Relaxed structures: amorphous SiO2/HfO2 with an oxide layer of 75% Ba and 25% Nd

Each slab has the added oxide between SiO2 below and HfO2 above. Learned potentials melted, quenched and relaxed it. DFT then relaxed only its middle, for up to 12 steps.

A slab (Ba6Hf24Nd2O105Si24), relaxed in r2SCAN:
161
Lattice="10.5 0 0 0 10.5 0 0 0 30" pbc="T T F"
O 2.17 0.05 5.428
O 9.89 1.242 5.388
O 4.675 0.869 5.453
O 7.197 1.579 5.63
O 4.207 8.718 5.79
O 5.341 3.475 5.909
Si 0.76 0.581 6.081
Si 3.661 10.243 6.058
Si 5.706 1.906 6.173
O 4.379 6.017 6.167
O 2.787 3.875 6.27
Si 8.631 1.666 6.381
Si 4.265 4.461 6.622
Si 4.683 7.5 6.78
O 0.191 9.733 6.787
O 0.354 4.46 6.938
O 1.183 1.843 7.006
O 8.65 3.185 6.97
O 6.298 7.531 7.042
Si 1.56 3.396 7.217
O 8.454 5.859 7.345
O 8.646 0.603 7.623
Si 9.352 4.511 7.574
O 3.704 10.429 7.683
O 5.608 1.663 7.79
Si 7.62 7.162 7.929
O 8.622 8.437 7.926
Si 9.533 9.768 7.93
O 3.813 7.754 8.136
O 4.452 4.374 8.247
Si 4.726 0.668 8.713
O 2.054 3.38 8.763
O 9.582 4.357 9.17
Si 3.205 4.34 9.331
O 2.55 5.806 9.371
O 7.005 6.888 9.401
O 10.319 9.586 9.356
Si 3.246 7.239 9.527
O 3.67 1.528 9.55
O 10.275 6.925 9.79
O 5.65 10.49 9.894
O 2.117 8.283 10.033
Si 0.464 8.354 10.239
Si 9.933 5.427 10.384
O 4.496 7.067 10.527
Si 6.084 6.661 10.718
O 3.527 3.771 10.819
Si 3.593 2.162 11.006
O 6.173 5.064 11.105
O 0.644 4.902 11.281
O 8.684 5.596 11.416
Si 5.764 0.365 11.532
O 2.29 1.407 11.643
O 4.985 1.829 11.789
O 0.319 8.661 11.789
O 7.389 0.66 11.89
O 6.513 7.441 12.006
O 10.033 1.611 12.066
O 7.852 3.176 12.052
Si 7.456 4.76 12.1
O 5.037 9.841 12.479
Si 8.464 1.772 12.552
Si 1.073 1.757 12.677
Ba 8.453 8.681 12.675
Si 1.135 4.964 12.853
Ba 2.549 9.09 12.926
O 2.421 5.9 13
O 1.393 3.297 13.114
O 7.075 5.111 13.608
Ba 4.731 6.462 13.826
O 10.445 5.142 13.934
O 1.247 0.841 13.974
O 8.442 1.643 14.174
Ba 6.059 2.887 14.694
O 8.39 8.759 15.165
Nd 0.116 3.099 15.252
O 3.337 8.343 15.495
Ba 8.898 6.307 15.704
O 2.35 3.204 15.888
O 2.533 5.91 16.05
Nd 8.31 0.036 16.288
Ba 2.569 0.466 16.375
O 6.176 1.08 16.459
O 7.4 4.312 16.456
O 4.597 4.502 16.461
Si 2.72 7.414 16.648
Si 2.957 4.451 16.685
O 10.41 1.249 16.762
O 0.022 4.585 16.878
O 1.297 8.012 17.184
Hf 6.131 4.722 17.763
O 6.576 6.699 18.009
O 3.692 7.184 18.03
O 3.818 2.088 18.109
O 6.871 9.714 18.23
Hf 5.586 1.057 18.331
O 2.615 4.549 18.295
O 4.275 9.864 18.405
O 9.348 6.517 18.456
O 9.534 9.802 18.491
O 9.136 2.898 18.607
O 6.249 2.926 18.651
Hf 5.551 8.239 18.722
Hf 10.471 1.255 18.769
Hf 0.096 4.525 18.784
O 1.67 0.25 18.941
Hf 0.217 8.012 18.909
O 1.128 2.848 19.504
O 1.061 6.119 19.584
Hf 3.121 2.947 19.748
O 6.881 4.852 19.854
Hf 2.958 6.442 19.921
O 6.893 1.034 20.032
Hf 7.787 2.964 20.044
Hf 8.044 6.439 20.007
Hf 3.05 9.896 20.027
Hf 8.077 9.87 20.007
O 1.8 8.312 20.09
O 6.89 8.145 20.247
O 4.28 8.09 20.424
O 9.396 1.05 20.5
O 4.018 1.19 20.513
O 3.963 4.705 20.452
O 9.328 4.692 20.493
O 9.423 8.172 20.525
O 2.952 2.913 22.137
O 8.203 2.906 22.134
O 2.945 6.422 22.142
O 8.196 6.416 22.134
O 2.943 9.919 22.139
O 8.193 9.917 22.132
O 0.23 2.914 22.326
O 5.479 2.914 22.326
O 0.223 6.416 22.333
O 5.471 6.417 22.335
O 0.221 9.917 22.332
O 5.471 9.915 22.334
Hf 4.358 1.166 22.621
Hf 9.608 1.166 22.618
Hf 4.363 4.663 22.622
Hf 9.614 4.662 22.617
Hf 4.356 8.167 22.627
Hf 9.608 8.167 22.619
Hf 1.695 2.914 23.72
Hf 6.947 2.911 23.717
Hf 1.694 6.416 23.723
Hf 6.946 6.414 23.719
Hf 1.691 9.917 23.723
Hf 6.944 9.915 23.719
O 0.544 1.169 24.148
O 2.986 1.167 24.095
O 5.796 1.167 24.147
O 8.237 1.161 24.092
O 0.55 4.663 24.146
O 2.99 4.665 24.091
O 5.802 4.662 24.147
O 8.241 4.66 24.085
O 0.544 8.166 24.146
O 2.985 8.171 24.099
O 5.797 8.165 24.149
O 8.237 8.166 24.089

A slab (Ba6Hf24Nd2O105Si24), relaxed in r2SCAN:
161
Lattice="10.5 0 0 0 10.5 0 0 0 30" pbc="T T F"
O 2.688 8.373 5.348
O 8.114 7.74 5.445
O 5.634 8.903 5.388
O 8.917 5.226 5.68
O 0.233 7.231 5.67
O 9.83 2.774 5.893
O 2.514 5.866 6.018
Si 4.132 8.754 6.05
O 7.098 3.295 6.097
Si 9.237 6.753 6.108
O 1.936 1.716 6.168
Si 1.753 7.309 6.195
Si 7.04 8.724 6.192
O 4.945 4.82 6.338
O 4.581 2.198 6.358
Si 8.638 3.799 6.394
O 7.721 10.191 6.411
Si 0.407 1.832 6.72
O 3.812 10.216 6.658
O 10.269 0.332 6.764
Si 5.612 3.394 6.762
Si 3.354 1.25 6.869
Si 3.883 5.871 6.913
O 4.424 7.41 6.938
Si 8.854 0.055 7.524
O 9.16 6.843 7.731
O 6.888 8.104 7.714
O 1.863 7.658 7.815
O 8.757 3.938 8.02
O 0.353 2.418 8.258
O 3.043 1.366 8.438
O 8.46 1.379 8.374
O 5.71 3.415 8.366
O 3.432 5.638 8.468
Si 8.254 7.881 8.585
O 9.001 9.326 8.568
Si 9.342 2.672 8.852
Si 2.546 6.866 9.093
O 3.621 7.971 9.773
Si 2.927 1.477 10.013
Si 5.58 3.115 9.987
O 8.107 7.391 10.065
O 1.495 6.463 10.187
O 6.482 1.788 10.312
O 5.425 9.802 10.302
O 4.058 2.569 10.439
O 9.496 2.837 10.449
O 1.581 2.08 10.649
O 2.937 10.469 10.65
Si 3.97 9.204 10.789
O 6.004 4.335 10.913
Ba 10.396 8.039 11.06
Si 6.146 0.479 11.211
Ba 6.058 6.805 11.282
Si 0.161 2.131 11.419
O 10.138 0.565 11.631
O 7.591 10.306 11.57
O 4.127 8.629 12.284
Si 8.793 0.265 12.549
O 5.256 0.786 12.506
O 0.315 2.993 12.723
O 8.659 6.794 12.798
Ba 8.38 3.971 13.043
Ba 3.012 2.797 13.273
O 9.118 9.356 13.351
O 8.51 1.43 13.556
Si 8.457 7.939 13.859
O 6.818 8.008 14.252
Nd 4.762 9.888 14.256
O 2.879 0.614 14.746
O 5.216 3.267 14.726
O 9.755 4.994 15.116
O 2.004 4.346 15.211
O 6.303 0.768 15.305
O 9.082 7.869 15.35
Si 6.129 2.326 15.643
Si 6.536 7.316 15.764
O 7.66 3.002 15.862
Si 0.684 4.878 15.889
O 7.117 5.817 15.909
O 4.919 7.205 15.943
Ba 8.869 0.548 16.006
O 0.83 9.301 16.425
Hf 2.239 0.147 16.538
Ba 4.139 4.776 16.588
O 1.015 6.37 16.645
Hf 8.528 4.623 16.761
O 4.025 9.662 16.76
O 6.842 8.437 16.908
O 0.881 1.55 16.99
Hf 10.139 7.831 16.958
O 5.515 2.425 17.192
O 0.07 4.086 17.227
Hf 4.961 8.339 17.782
O 9.032 6.308 17.92
O 3.503 6.998 18.499
O 2.68 0.611 18.625
O 7.559 0.678 18.595
O 7.992 3.731 18.623
O 2.632 3.748 18.75
O 9.554 8.664 18.78
Hf 1.187 2.047 18.875
Hf 6.47 2.306 18.908
Nd 1 5.499 18.945
O 6.431 6.885 19.02
O 5.453 4.256 19.206
O 10.392 0.807 19.716
O 4.684 9.124 19.723
Hf 8.451 7.328 19.764
O 0.178 3.524 19.866
Si 6.006 5.612 19.909
Hf 8.632 0.242 20.218
O 4.893 1.912 20.158
Hf 3.571 0.273 20.348
Hf 3.702 3.764 20.401
Hf 8.925 3.984 20.445
O 9.745 5.899 20.378
Hf 3.499 7.447 20.447
O 2.411 2.094 20.838
O 7.767 2.142 20.794
O 7.347 5.431 20.814
O 2.331 5.658 20.824
O 7.751 9.002 20.801
O 4.782 5.837 20.901
O 2.376 9.093 20.885
O 3.512 0.348 22.516
O 8.761 0.349 22.515
O 8.758 3.85 22.515
O 3.507 3.857 22.513
O 3.513 7.35 22.513
O 8.762 7.352 22.513
O 6.235 0.35 22.707
O 0.985 0.351 22.711
O 0.982 3.851 22.71
O 6.232 3.851 22.709
O 0.988 7.353 22.705
O 6.237 7.352 22.712
Hf 2.098 2.102 23
Hf 7.349 2.101 22.999
Hf 2.101 5.602 22.997
Hf 7.349 5.601 22.999
Hf 2.104 9.102 22.999
Hf 7.354 9.101 23
Hf 4.769 0.349 24.097
Hf 10.016 0.349 24.099
Hf 10.012 3.85 24.099
Hf 4.761 3.851 24.097
Hf 4.766 7.351 24.099
Hf 10.019 7.351 24.095
O 0.662 2.1 24.526
O 3.472 2.107 24.468
O 5.912 2.099 24.522
O 8.721 2.102 24.472
O 0.662 5.601 24.52
O 3.469 5.604 24.474
O 5.911 5.6 24.523
O 8.722 5.604 24.47
O 0.669 9.1 24.522
O 3.477 9.1 24.473
O 5.918 9.102 24.524
O 8.728 9.102 24.473

A slab (Ba6Hf24Nd2O105Si24), relaxed in r2SCAN:
161
Lattice="10.5 0 0 0 10.5 0 0 0 30" pbc="T T F"
O 8.064 9.692 5.371
O 6.904 7.275 5.612
O 8.141 2.042 5.812
O 1.685 6.778 5.882
O 9.667 7.594 5.887
O 1.143 9.414 5.876
O 4.306 6.373 6.009
Si 8.178 8.204 6.076
O 1.596 1.596 6.19
O 2.412 4.269 6.25
Si 8.206 0.493 6.366
Si 0.683 7.931 6.41
Si 2.838 5.842 6.536
O 10.346 3.455 6.565
Si 5.647 7.048 6.665
Si 0.858 0.258 6.758
Si 1.409 3.101 6.823
O 9.749 0.4 6.88
Si 8.802 3.103 6.889
O 8.108 4.556 7.064
O 5.395 8.51 7.394
O 6.993 0.261 7.461
O 7.948 8.412 7.697
O 6.148 6.028 7.813
O 0.767 7.976 8.04
O 2.857 6.079 8.13
Si 6.639 9.309 8.129
O 8.52 2.298 8.286
O 1.36 10.481 8.281
O 1.627 2.932 8.41
Si 7.375 5.182 8.381
Si 0.899 9.18 9.131
Ba 3.601 1.907 9.242
O 6.852 3.969 9.315
O 8.36 6.074 9.32
Si 7.609 2.58 9.644
Si 2.568 6.757 9.631
O 6.57 9.372 9.704
O 2.177 8.362 9.853
O 6.451 1.553 10.204
O 10.398 9.662 10.23
O 1.37 5.815 10.256
O 6.256 6.359 10.679
O 3.794 6.626 10.686
O 8.639 2.852 10.794
Si 7.872 6.385 10.87
Si 7.358 9.371 11.135
O 2.617 3.455 11.197
O 8.135 7.98 11.301
O 4.186 0.889 11.437
Si 1.515 4.667 11.372
O 8.465 0.012 11.464
Si 5.018 6.102 11.638
Si 10.068 10.471 11.6
Si 5.752 1.052 11.688
O 0.078 1.492 11.748
O 0.133 4.101 11.889
Si 9.645 2.831 12.006
O 4.807 4.535 12.007
O 8.436 5.492 11.999
O 6.178 9.929 12.096
Si 3.409 3.971 12.604
O 2.292 5.236 12.734
O 0.212 9.62 12.806
O 6.216 1.949 12.893
O 5.21 6.864 13.069
Ba 3.686 9.51 13.322
O 8.913 2.83 13.421
Ba 9.905 6.549 13.657
O 3.461 3.1 13.902
Si 0.435 10.177 14.405
O 1.907 0.172 14.646
O 9.706 0.729 14.622
Si 5.971 6.431 14.558
O 7.504 6.958 14.634
Si 9.123 2.235 14.94
Nd 5.527 2.591 14.881
O 5.856 4.878 14.926
O 0.101 8.789 15.164
O 4.858 0.236 15.302
O 5.112 7.381 15.594
O 7.672 2.089 15.72
Ba 7.319 9.347 15.669
O 9.97 3.284 15.759
O 0.468 6.147 16.031
Ba 1.889 3.667 16.115
Hf 0.723 7.848 16.854
Hf 4.03 0.032 17.073
Ba 8.42 5.237 17.084
O 8.841 0.244 17.171
O 2.866 8.595 17.249
O 3.009 1.649 17.479
O 3.324 5.586 17.453
O 9.32 8.068 17.497
Hf 4.629 7.208 17.572
O 5.718 1.017 17.86
Hf 7.656 1.733 17.884
O 5.404 9.095 17.942
O 6.565 3.521 18.253
O 6.4 6.614 18.344
O 0.839 9.719 18.379
Hf 9.385 9.67 18.72
O 9.049 2.865 18.767
O 1.271 3.798 18.796
O 1.079 6.957 18.798
Hf 2.558 5.409 19.25
O 7.746 0.319 19.427
Hf 2.346 8.772 19.426
O 3.622 7.184 19.506
O 3.646 10.296 19.499
Hf 5.806 10.316 19.707
Nd 2.686 1.925 19.768
O 3.858 3.942 19.753
O 8.892 5.562 19.887
Hf 5.757 3.574 19.997
Hf 10.251 3.563 20.116
O 8.759 8.214 20.075
Hf 7.141 6.935 20.177
Hf 10.296 6.942 20.409
O 5.591 1.684 20.639
O 0.616 1.895 20.704
O 6.099 8.601 20.693
O 0.904 5.252 20.803
O 6.185 5.293 20.822
O 0.893 8.639 20.794
O 2.277 3.467 22.421
O 7.532 3.464 22.43
O 2.281 6.963 22.421
O 7.532 6.957 22.426
O 2.277 10.46 22.42
O 7.526 10.466 22.428
O 5.002 3.463 22.615
O 10.253 3.467 22.625
O 5.005 6.963 22.623
O 10.253 6.967 22.618
O 5.001 10.466 22.623
O 10.246 10.463 22.613
Hf 0.862 1.713 22.901
Hf 6.117 1.715 22.912
Hf 0.868 5.217 22.907
Hf 6.119 5.212 22.909
Hf 0.866 8.717 22.903
Hf 6.115 8.714 22.909
Hf 3.529 3.463 24.005
Hf 8.78 3.464 24.016
Hf 3.529 6.962 24.009
Hf 8.782 6.963 24.011
Hf 3.526 10.463 24.008
Hf 8.78 10.463 24.01
O 2.23 1.713 24.374
O 4.671 1.718 24.433
O 7.483 1.717 24.388
O 9.925 1.709 24.429
O 2.231 5.218 24.384
O 4.673 5.209 24.428
O 7.483 5.213 24.387
O 9.927 5.218 24.434
O 2.233 8.715 24.378
O 4.675 8.713 24.434
O 7.486 8.713 24.38
O 9.928 8.716 24.431

A slab (Ba6Hf24Nd2O105Si24), relaxed in r2SCAN:
161
Lattice="10.5 0 0 0 10.5 0 0 0 30" pbc="T T F"
O 3.106 8.949 5.319
O 0.48 10.253 5.348
O 5.95 8.423 5.471
O 4.925 0.256 5.8
O 8.492 9.428 5.907
O 8.967 1.576 6.049
Si 4.584 9.181 5.997
Si 1.683 9.349 6.042
O 7.892 6.78 6.145
Si 9.61 0.079 6.227
Si 7.364 8.308 6.315
O 0.907 7.991 6.436
O 6.48 2.259 6.563
O 8.209 4.13 6.739
O 10.202 5.732 6.858
Si 5.309 1.259 7.004
Si 8.014 2.541 6.971
Si 8.597 5.654 7.089
O 3.987 2.076 7.372
O 2.145 10.183 7.354
Si 0.682 6.831 7.514
O 4.511 8.769 7.591
O 10.131 0.107 7.784
O 2.105 6.207 7.886
O 7.072 8.589 7.898
Si 1.116 0.447 8.347
O 5.833 0.377 8.267
O 1.533 2.036 8.332
O 8.243 2.182 8.543
Si 5.747 9.278 8.537
Si 3.064 2.583 8.57
O 3.358 4.165 8.638
O 8.265 6.064 8.639
O 0.012 7.313 8.919
Si 2.675 5.5 9.205
Si 9.125 6.938 9.642
O 1.325 0.1 9.928
O 3.874 1.961 9.865
O 5.563 8.852 10.035
Si 8.424 2.487 10.105
O 3.57 6.402 10.173
O 9.84 3.283 10.291
O 1.436 4.94 10.253
O 8.33 8.086 10.413
O 7.173 3.432 10.525
O 9.599 5.911 10.751
O 8.441 1.094 10.942
Si 10.495 4.595 10.941
Si 4.213 1.645 11.417
O 5.571 5.389 11.465
Si 1.592 0.36 11.569
Si 5.34 9.125 11.6
O 4.886 0.174 11.725
Si 4.239 6.284 11.672
Si 6.335 3.988 11.785
O 2.712 1.533 12.021
Si 8.188 8.328 12.018
O 5.193 2.814 12.088
O 4.476 7.843 12.121
O 0.264 1.076 12.178
O 2.015 9.495 12.22
Si 9.203 0.613 12.332
O 6.749 8.939 12.384
O 9.304 9.439 12.378
O 10.204 4.625 12.585
O 3.243 5.598 12.743
O 8.53 6.949 12.817
O 7.498 4.437 12.866
Ba 1.107 7.454 12.97
Si 8.799 5.359 13.239
O 8.537 1.203 13.638
Si 3.241 5.385 14.48
O 9.11 5.414 14.75
Ba 10.338 2.712 14.905
O 2.16 4.249 14.896
O 2.615 6.837 14.877
O 4.705 4.992 14.972
Ba 3.825 2.256 15.533
O 5.435 0.486 15.975
O 1.712 0.65 15.965
Ba 3.854 8.926 16.055
Ba 7.107 5.683 16.519
Ba 0.664 5.952 16.713
O 9.296 4.287 16.821
O 9.391 1.101 16.9
Nd 7.308 10.347 16.853
O 6.062 8.107 17.304
O 9.404 8.883 17.265
Hf 0.51 10.422 17.295
O 1.765 8.58 17.433
Nd 9.196 2.885 18.489
O 0.87 1.508 18.746
O 7.083 1.587 18.785
O 7.055 4.252 18.908
O 3.961 1.655 19.005
O 0.806 4.205 18.977
O 3.885 6.955 18.951
O 3.946 4.154 19.058
O 3.985 9.442 19.076
O 7.388 9.514 19.135
Hf 9.189 8.389 19.185
O 7.815 6.907 19.331
O 0.152 6.952 19.346
Hf 5.662 8.151 19.257
O 0.452 9.579 19.275
Hf 2.239 8.217 19.36
Hf 2.307 2.849 19.461
Hf 5.609 2.842 19.473
Hf 7.324 5.408 20.545
Hf 3.936 5.601 20.526
Hf 3.974 0.273 20.622
Hf 7.439 0.385 20.614
O 9.2 1.451 20.581
Hf 0.579 5.415 20.568
Hf 0.444 0.463 20.683
O 5.678 6.659 20.701
O 2.211 6.672 20.793
O 9.2 4.585 20.921
O 2.219 1.512 20.96
O 5.695 1.494 20.956
O 5.684 9.448 21.046
O 5.671 4.15 21.084
O 2.235 4.155 21.087
O 9.152 9.391 21.066
O 2.263 9.467 21.057
O 0.447 0.111 22.727
O 3.948 0.111 22.73
O 7.448 0.112 22.73
O 0.449 5.363 22.736
O 3.948 5.359 22.733
O 7.452 5.363 22.733
O 0.452 2.836 22.925
O 3.951 2.832 22.927
O 7.452 2.836 22.93
O 0.451 8.084 22.928
O 3.952 8.082 22.924
O 7.45 8.084 22.927
Hf 2.202 3.95 23.215
Hf 5.701 3.948 23.215
Hf 9.201 3.951 23.218
Hf 2.202 9.197 23.21
Hf 5.702 9.199 23.213
Hf 9.2 9.199 23.211
Hf 0.451 1.361 24.312
Hf 3.95 1.36 24.316
Hf 7.451 1.361 24.316
Hf 0.45 6.613 24.32
Hf 3.95 6.612 24.317
Hf 7.45 6.612 24.317
O 2.2 0.065 24.681
O 5.701 0.065 24.687
O 9.2 0.066 24.683
O 2.2 2.507 24.74
O 5.699 2.506 24.742
O 9.203 2.506 24.74
O 2.202 5.316 24.689
O 5.701 5.316 24.686
O 9.2 5.317 24.691
O 2.202 7.758 24.741
O 5.699 7.757 24.741
O 9.2 7.76 24.74

A slab (Ba6Hf24Nd2O105Si24), relaxed in r2SCAN:
161
Lattice="10.5 0 0 0 10.5 0 0 0 30" pbc="T T F"
O 5.563 3.87 5.374
O 8.309 4.967 5.388
O 2.836 3.386 5.608
O 0.028 6.51 5.647
O 0.514 9.245 5.763
O 0.252 3.848 5.871
O 1.137 1.319 6.066
Si 7.028 4.199 6.075
Si 9.777 5.136 6.11
Si 4.324 3.213 6.25
O 6.629 0.207 6.268
O 9.182 0.542 6.287
O 7.637 2.713 6.284
Si 1.472 2.885 6.344
O 4.456 1.588 6.378
O 4.326 9.26 6.427
Si 0.607 7.782 6.477
Si 0.201 0.11 6.598
Si 5.103 0.162 6.82
Si 7.81 1.194 6.784
O 2.194 7.564 6.796
O 6.644 5.121 7.371
Si 3.623 8.075 7.366
O 4.559 6.758 7.58
O 4.365 4.037 7.672
O 9.522 5.233 7.697
O 10.154 7.907 7.801
O 1.792 2.909 7.936
Si 5.218 5.362 8.139
O 0.399 10.289 8.22
O 5.194 0.178 8.428
O 7.838 1.337 8.385
O 3.38 8.829 8.792
Si 10.381 8.952 9.033
Si 9.264 4.745 9.235
O 1.989 5.53 9.227
Si 1.924 3.884 9.267
O 8.285 3.482 9.431
Si 4.302 9.909 9.551
Si 7.443 2.115 9.744
O 5.426 5.663 9.689
O 0.311 3.886 9.918
O 5.896 2.679 10.027
O 1.056 8.164 9.957
O 9.176 9.39 9.975
O 3.138 3.257 10.202
O 8.964 5.947 10.183
O 5.496 9.04 10.236
Si 1.734 6.698 10.458
O 3.376 0.187 10.569
O 0.104 1.471 10.616
O 7.822 1.029 10.936
O 3.326 6.848 10.939
Si 4.61 3.08 10.982
Si 4.739 6.08 11.098
Si 10.4 2.875 11.312
Si 8.673 10.146 11.341
O 0.916 6.203 11.717
Si 6.001 8.739 11.698
O 4.774 4.564 11.768
Nd 1.534 0.321 11.915
O 9.115 3.546 11.95
O 7.568 9.027 11.918
O 5.666 7.132 11.986
O 4.711 2.016 12.2
O 1.079 2.833 12.492
Nd 9.272 5.804 12.452
O 9.789 10.207 12.491
O 5.256 9.707 12.779
Si 4.696 0.719 13.239
O 3.143 0.454 13.612
Si 1.065 3.511 14.026
O 2.635 4.106 14.136
O 10.452 4.666 14.147
O 7.748 6.195 14.223
Ba 6.317 3.981 14.386
O 5.588 1.166 14.511
Ba 5.956 7.931 14.988
O 0.933 2.36 15.153
O 3.968 6.252 15.416
Si 3.059 4.887 15.496
Ba 8.224 0.903 15.838
Ba 9.474 6.44 16.049
Ba 3.237 1.246 16.053
O 1.692 5.545 16.117
O 7.628 3.372 16.316
O 3.935 3.842 16.4
O 4.003 8.705 16.789
O 7.706 8.76 16.758
Hf 2.709 7.143 17.01
O 1.028 8.165 16.996
Ba 0.618 3.469 17.574
O 9.018 1.973 18.074
Hf 7.616 3.541 18.241
O 5.779 2.546 18.349
O 9.16 5.009 18.334
O 2.755 2.533 18.395
O 2.821 5.475 18.369
O 5.963 10.478 18.413
O 6.038 5.088 18.459
O 2.418 10.453 18.459
O 9.496 9.902 18.61
Hf 4.248 3.842 18.694
Hf 7.524 9.068 18.694
Hf 4.27 9.359 18.695
Hf 0.843 9.114 18.837
O 2.805 7.932 19.085
O 5.645 7.993 19.219
O 8.027 7.353 19.617
O 0.457 7.362 19.756
Hf 9.367 1.133 19.929
Hf 2.416 1.356 20.04
O 0.583 2.173 19.951
Hf 6.171 6.241 20.047
Hf 5.94 1.333 20.07
O 7.685 2.363 20.14
Hf 9.46 5.978 20.058
Hf 2.288 6.248 20.128
O 4.235 2.513 20.376
O 0.763 4.988 20.535
O 4.238 5.306 20.476
O 7.647 10.289 20.473
O 4.203 10.384 20.489
O 7.714 5.018 20.612
O 0.813 10.217 20.555
O 2.464 0.988 22.184
O 5.969 0.985 22.183
O 9.467 0.989 22.184
O 2.473 6.238 22.197
O 5.972 6.237 22.197
O 9.475 6.242 22.203
O 2.468 3.711 22.388
O 5.971 3.71 22.385
O 9.471 3.714 22.392
O 2.473 8.958 22.381
O 5.971 8.956 22.381
O 9.472 8.961 22.389
Hf 0.721 4.829 22.684
Hf 4.221 4.826 22.677
Hf 7.721 4.828 22.682
Hf 0.723 10.076 22.665
Hf 4.222 10.074 22.663
Hf 7.72 10.074 22.667
Hf 2.467 2.236 23.771
Hf 5.969 2.236 23.77
Hf 9.468 2.236 23.773
Hf 2.474 7.491 23.779
Hf 5.972 7.49 23.78
Hf 9.474 7.493 23.785
O 0.716 0.941 24.14
O 4.219 0.943 24.135
O 7.718 0.941 24.14
O 0.718 3.383 24.206
O 4.219 3.384 24.201
O 7.718 3.383 24.204
O 0.729 6.195 24.16
O 4.224 6.194 24.152
O 7.722 6.195 24.157
O 0.726 8.639 24.199
O 4.222 8.639 24.2
O 7.72 8.638 24.201

A slab (Ba6Hf24Nd2O105Si24), relaxed in r2SCAN:
161
Lattice="10.5 0 0 0 10.5 0 0 0 30" pbc="T T F"
O 8.124 0.929 5.466
O 7.974 6.078 5.61
O 0.269 1.223 5.738
O 9.106 3.44 5.667
O 7.489 8.835 5.683
O 5.513 0.102 5.779
Si 9.298 1.867 6.104
Si 7.098 10.354 6.128
O 2.879 0.58 6.278
O 4.642 2.486 6.371
Si 8.251 4.642 6.389
O 5.643 7.14 6.403
Si 7.268 7.373 6.364
O 1.047 9.253 6.543
O 6.774 4.021 6.588
O 4.247 4.987 6.625
Si 1.318 0.357 6.659
Si 4.408 0.924 6.663
O 2.831 7.26 6.722
Si 4.265 6.544 7.046
Si 5.257 3.793 7.057
Si 1.547 7.996 7.449
O 7.22 0.104 7.74
O 9.171 1.807 7.724
O 0.276 7.023 7.732
O 9.016 5.047 7.778
O 8.074 7.434 7.797
O 1.049 0.831 8.196
O 4.71 0.629 8.253
Si 9.333 6.546 8.352
O 5.75 8.758 8.556
O 5.366 3.629 8.67
O 4.401 6.579 8.668
Si 6.03 10.327 8.793
Si 10.263 1.562 8.877
O 2.059 8.61 8.857
O 2.837 3.448 9.23
O 0.184 3.032 9.415
Si 5.133 7.628 9.604
Si 4.334 3.647 9.948
O 9.388 6.7 9.94
O 9.615 0.609 10.005
Si 1.572 3.18 10.238
Si 2.795 9.171 10.22
O 6.284 0.209 10.314
O 3.709 10.498 10.38
O 6.343 7.108 10.51
O 3.912 8.044 10.645
O 1.772 1.724 10.93
O 4.791 2.304 10.874
Si 4.959 0.731 11.121
O 4.459 4.74 11.061
O 1.413 4.371 11.32
Si 9.452 7.361 11.414
O 9.285 8.97 11.5
O 1.784 9.466 11.458
Si 9.244 0.177 11.553
Ba 7.421 3.594 11.956
Si 1.617 0.557 12.081
O 0.256 6.662 12.126
Si 6.607 7.245 12.101
O 8.081 1.034 12.185
O 8.169 6.756 12.254
O 0.05 0.511 12.469
Si 0.523 5.019 12.57
O 6.525 8.759 12.615
O 5.178 0.489 12.697
O 9.712 4.181 12.833
O 5.664 6.281 12.938
O 2.454 1.011 13.32
Nd 2.758 7.31 13.284
Ba 3.62 3.34 13.504
Si 5.541 9.649 13.626
O 1.591 5.147 13.776
O 4.228 8.821 13.95
O 6.077 4.103 14.257
Si 5.661 5.669 14.519
Ba 8.624 8.194 14.723
Ba 0.312 1.996 14.807
O 4.041 5.822 14.855
O 1.343 7.808 14.865
O 6.411 9.998 14.921
O 10.019 10.171 15.315
O 6.597 6.591 15.411
Ba 7.048 1.856 15.701
O 2.286 3.387 16.139
Hf 0.935 9.243 16.264
O 2.018 0.494 16.372
Nd 2.177 5.691 16.406
O 9.205 2.734 16.669
O 4.911 2.599 16.93
O 9.89 7.966 16.987
Ba 5.534 8.356 17.045
O 2.61 8.043 17.153
Hf 2.831 1.975 17.387
O 0.455 4.964 18.143
O 4.088 5.24 18.161
O 7.73 10.035 18.238
O 3.877 0.051 18.339
Hf 9.652 3.355 18.391
Hf 5.415 3.644 18.523
O 7.543 4.241 18.494
O 0.637 9.643 18.529
O 1.031 2.083 18.609
O 7.396 7.26 18.636
Hf 9.049 8.505 18.663
Hf 2.71 8.863 18.923
O 3.715 2.648 19.261
O 4.395 7.886 19.408
O 6.151 1.988 19.562
O 9.205 1.825 19.675
O 1.986 7.214 19.835
Hf 0.445 0.639 19.886
Hf 7.565 0.585 19.916
Hf 7.716 5.757 19.86
Hf 4.364 0.922 20.044
Hf 0.598 5.781 19.993
Hf 3.862 6.075 19.983
O 9.502 7.056 19.987
O 5.741 5.024 20.342
O 9.394 4.557 20.411
O 9.293 9.875 20.432
O 2.316 4.774 20.53
O 5.859 10.091 20.521
O 2.367 10.342 20.461
O 0.576 0.696 22.113
O 4.076 0.703 22.109
O 7.576 0.704 22.111
O 0.58 5.946 22.117
O 4.077 5.955 22.114
O 7.575 5.956 22.117
O 0.578 3.42 22.307
O 4.077 3.428 22.31
O 7.58 3.43 22.305
O 0.577 8.67 22.298
O 4.077 8.677 22.312
O 7.576 8.677 22.31
Hf 2.327 4.542 22.599
Hf 5.828 4.546 22.595
Hf 9.33 4.544 22.598
Hf 2.325 9.79 22.591
Hf 5.826 9.794 22.597
Hf 9.327 9.793 22.592
Hf 0.576 1.953 23.698
Hf 4.076 1.956 23.695
Hf 7.577 1.959 23.694
Hf 0.577 7.208 23.696
Hf 4.076 7.206 23.701
Hf 7.576 7.209 23.701
O 2.325 0.661 24.063
O 5.824 0.665 24.066
O 9.325 0.663 24.065
O 2.325 3.102 24.127
O 5.829 3.106 24.119
O 9.327 3.105 24.124
O 2.329 5.913 24.071
O 5.825 5.915 24.069
O 9.327 5.915 24.07
O 2.321 8.355 24.122
O 5.827 8.357 24.129
O 9.33 8.357 24.121
